Relaxed structures from a DFT study of the aqueous equilibrium [In(H2O)6]³⁺ + P2O7⁴⁻ ⇌ [In(HP2O7)(OH)(H2O)3]⁻ + 2 H2O; ligand, in any protonation state: pyrophosphate

They can include metastable forms and fragments. Learned potentials proposed many of the starting structures.

A dissolved species (8 H, 1 In, 11 O and 2 P atoms, charge -1, singlet), relaxed in B3LYP-D4 in a continuum of water:
22
pbc="F F F"
In 0.591 0.957 0.37
O -0.323 1.001 -1.586
P -0.378 -0.222 -2.535
O -1.078 0.051 -3.826
O 0.97 -0.914 -2.613
O -1.383 -1.292 -1.722
P -1.6 -1.383 -0.144
O -0.274 -1.056 0.534
O -1.958 -2.914 0.09
O -2.762 -0.558 0.3
O 1.351 0.409 2.447
O 1.501 2.799 0.492
O -1.421 1.633 1.215
O 2.355 -0.045 -0.604
H 1.934 -0.474 -1.425
H 1.429 -0.548 2.604
H 0.863 3.45 0.82
H -2.077 0.918 0.995
H -1.265 -3.542 -0.18
H -1.422 1.713 2.183
H 2.222 0.786 2.658
H 2.721 -0.77 -0.072

A dissolved species (8 H, 1 In, 11 O and 2 P atoms, charge -1, singlet), relaxed in B3LYP-D4 in a continuum of water:
22
pbc="F F F"
In 0.331 0.579 0.44
O 1.021 -1.502 0.122
P 0.011 -2.624 -0.098
O -1.098 -2.506 1.02
O 0.522 -4.011 -0.218
O -0.764 -2.28 -1.491
P -1.089 -0.822 -2.147
O -1.332 0.13 -0.981
O -2.183 -1.025 -3.128
O 0.256 -0.395 -2.858
O -0.817 -0.182 2.032
O 2.03 1.016 1.879
O -0.411 2.72 0.697
O 1.528 1.084 -1.213
H -1.652 0.305 2.111
H -1.082 -1.58 1.496
H 2.609 1.749 1.607
H 1.741 1.228 2.783
H -0.781 2.902 1.578
H -1.115 2.954 0.067
H 1.436 2.024 -1.432
H 0.84 0.233 -2.268

A dissolved species (10 H, 1 In, 12 O and 2 P atoms, charge -1, singlet), relaxed in B3LYP-D4 in a continuum of water:
25
pbc="F F F"
In -0.017 -1.134 -0.901
O -0.973 2.942 2.483
P -0.539 1.454 2.9
O -1.582 0.468 2.432
O -0.155 1.415 4.339
O 0.797 1.221 2.008
P 1.056 1.707 0.453
O 0.033 0.91 -0.393
O 2.478 1.29 0.165
O 0.728 3.18 0.431
O -0.581 -1.588 1.206
O -2.228 -0.778 -1.359
O 2.199 -1.23 -0.467
O -0.23 -3.066 -1.573
O 0.498 -0.405 -3.023
H 0.617 -3.529 -1.487
H -1.188 -2.341 1.286
H -2.49 0.152 -1.247
H 0.024 -0.867 -3.735
H 2.475 -0.283 -0.243
H -0.453 3.265 1.692
H -1.011 -0.807 1.694
H 0.319 0.541 -3.158
H 2.719 -1.498 -1.242
H -2.497 -1.018 -2.262

A dissolved species (6 H, 1 In, 10 O and 2 P atoms, charge -1, singlet), relaxed in B3LYP-D4 in a continuum of water:
19
pbc="F F F"
In -0.851 -0.929 -0.34
O 1.116 -0.583 -0.998
P 1.995 0.482 -0.28
O 3.36 0.595 -0.86
O 1.198 1.764 -0.056
O 2.186 -0.153 1.246
P 1.029 -0.176 2.367
O -0.211 -0.794 1.722
O 1.52 -0.818 3.605
O 0.754 1.377 2.63
O -2.154 -2.443 -0.009
O -1.349 1.222 -0.257
O -1.376 -0.894 -2.574
H 0.778 1.863 1.769
H -2.544 -2.718 -0.854
H -0.423 1.628 -0.22
H -1.768 1.55 -1.07
H -0.937 -0.174 -3.058
H -2.325 -0.8 -2.764

A dissolved species with 12 outer waters (32 H, 1 In, 23 O and 2 P atoms, charge -1, singlet), relaxed in B3LYP-D4 in a continuum of water:
58
pbc="F F F"
In 0.775 1.591 0.57
O -0.054 1.394 -1.427
P 0.23 0.192 -2.346
O -0.503 0.253 -3.658
O 1.717 -0.105 -2.427
O -0.454 -1.101 -1.564
P -0.52 -1.356 0.014
O 0.623 -0.605 0.672
O -0.247 -2.886 0.18
O -1.89 -0.962 0.512
O 1.648 1.229 2.634
O 0.968 3.652 0.766
O -1.329 1.676 1.326
O 2.782 1.22 -0.401
H 2.559 0.648 -1.195
H 1.057 0.635 3.177
H 1.778 3.927 0.295
H -1.735 0.789 1.201
H -0.996 -3.498 -0.176
H -1.368 1.903 2.301
H 1.645 2.102 3.1
H 3.347 0.696 0.229
O -0.037 -0.163 4.181
H 0.301 -0.636 4.955
H -0.788 -0.709 3.821
O 2.39 -2.459 -3.582
H 2.202 -1.593 -3.134
H 3.259 -2.345 -3.993
O -3.86 0.012 -1.078
H -4.682 -0.405 -0.779
H -3.157 -0.356 -0.488
O -3.022 -0.84 -3.576
H -2.132 -0.417 -3.638
H -3.373 -0.535 -2.706
O -2.146 -1.518 3.177
H -2.962 -1.113 3.508
H -2.135 -1.325 2.208
O -2.441 -3.462 -3.256
H -3.077 -3.954 -3.795
H -2.679 -2.501 -3.376
O 3.961 -0.019 1.665
H 3.259 0.398 2.211
H 4.794 0.359 1.984
O 1.123 3.784 3.379
H 1.103 3.906 2.377
H 1.644 4.511 3.749
O 0.246 -1.853 -5.355
H 1.014 -2.176 -4.837
H -0.073 -1.095 -4.817
O -2.088 -4.381 -0.767
H -2.913 -4.275 -0.268
H -2.282 -4.034 -1.683
O 3.432 3.911 -0.81
H 3.35 2.935 -0.729
H 4.227 4.135 -0.304
O -1.218 2.352 3.91
H -0.824 1.506 4.216
H -0.45 2.962 3.846

A dissolved species with 12 outer waters (32 H, 1 In, 23 O and 2 P atoms, charge -1, singlet), relaxed in B3LYP-D4 in a continuum of water:
58
pbc="F F F"
In -0.613 0.262 0.272
O 0.417 -1.689 0.028
P -0.369 -2.93 -0.415
O -1.642 -3.045 0.508
O 0.381 -4.214 -0.462
O -0.928 -2.639 -1.898
P -1.24 -1.166 -2.583
O -1.806 -0.322 -1.425
O -2.284 -1.437 -3.638
O 0.082 -0.629 -3.084
O -1.861 -0.784 1.663
O 0.686 1.142 1.825
O -1.839 2.108 0.309
O 0.874 1.024 -1.214
H -2.762 -0.426 1.643
H -1.833 -2.165 1.026
H 1.667 0.887 1.765
H 0.357 0.82 2.706
H -1.278 2.863 0.617
H -2.139 2.352 -0.611
H 0.661 1.971 -1.474
H 0.68 0.451 -2.023
O -4.386 -2.975 -2.81
H -3.639 -2.411 -3.131
H -5.007 -3.007 -3.552
O -2.443 2.865 -2.203
H -3.078 3.594 -2.271
H -2.735 2.195 -2.877
O -3.337 1.089 -4.083
H -2.999 0.165 -3.98
H -3.06 1.357 -4.972
O 1.734 -4.799 -2.787
H 2.471 -5.372 -2.53
H 1.266 -4.598 -1.942
O 3.203 0.464 1.693
H 3.503 0.755 0.797
H 3.091 -0.523 1.637
O 0.147 3.794 1.067
H 0.094 4.476 1.753
H 0.522 2.996 1.499
O 3.635 1.166 -0.906
H 2.664 1.129 -1.07
H 3.884 2.086 -1.079
O 3.654 0.518 4.415
H 3.284 1.326 4.802
H 3.598 0.652 3.442
O 1.785 -1.596 4.352
H 2.436 -0.867 4.471
H 0.925 -1.133 4.239
O 2.554 -2.154 1.741
H 1.766 -2.049 1.163
H 2.217 -2.059 2.664
O 0.254 3.541 -1.774
H -0.689 3.404 -2.017
H 0.23 3.835 -0.841
O -0.529 -0.137 3.866
H -1.151 -0.442 3.143
H -1.077 0.281 4.547
